Relaxed structures: BaVNiP2

In BaVNiP2, a fraction x of the P atoms was replaced by As. Every composition used one cell of 10 atoms with 4 of these sites, and the atoms and the lattice relaxed.

BaVNiP2 (I-4m2), spin-polarized, relaxed in r2SCAN (VASP):
{"group": "I-4m2", "cell": {"a": 3.904, "c": 12.775}, "sites": [["Ba", "2a", 0, 0, 0], ["Ni", "2c", 0, 0.5, 0.25], ["P", "4e", 0, 0, 0.347], ["V", "2d", 0, 0.5, 0.75]]}

Ba2V2Ni2AsP3 (C2), spin-polarized, relaxed in PBEsol (VASP):
{"group": "C2", "cell": {"a": 5.498, "b": 12.617, "c": 5.499, "beta": 90.03}, "sites": [["As", "2a", 0, 0.3558, 0], ["Ba", "2a", 0, 0.0033, 0], ["Ba", "2b", 0, 0.5025, 0.5], ["Ni", "4c", 0.2457, 0.7465, 0.2545], ["P", "2a", 0, 0.6513, 0], ["P", "2b", 0, 0.1504, 0.5], ["P", "2b", 0, 0.8472, 0.5], ["V", "4c", 0.2479, 0.7482, 0.7475]]}

BaVNiAsP (C2221), spin-polarized, relaxed in PBEsol (VASP):
{"group": "C222_1", "cell": {"a": 5.547, "b": 12.693, "c": 5.538}, "sites": [["As", "4b", 0, 0.3939, 0.25], ["Ba", "4b", 0, 0.2506, 0.75], ["Ni", "4a", 0.2404, 0, 0], ["P", "4b", 0, 0.0971, 0.25], ["V", "4a", 0.245, 0, 0.5]]}

Ba2V2Ni2As3P (C2), spin-polarized, relaxed in PBEsol (VASP):
{"group": "C2", "cell": {"a": 5.573, "b": 12.806, "c": 5.574, "beta": 90.02}, "sites": [["As", "2a", 0, 0.3549, 0], ["As", "2b", 0, 0.1446, 0.5], ["As", "2b", 0, 0.8538, 0.5], ["Ba", "2a", 0, 0.003, 0], ["Ba", "2b", 0, 0.5024, 0.5], ["Ni", "4c", 0.2447, 0.7465, 0.2444], ["P", "2a", 0, 0.6519, 0], ["V", "4c", 0.247, 0.7482, 0.7536]]}
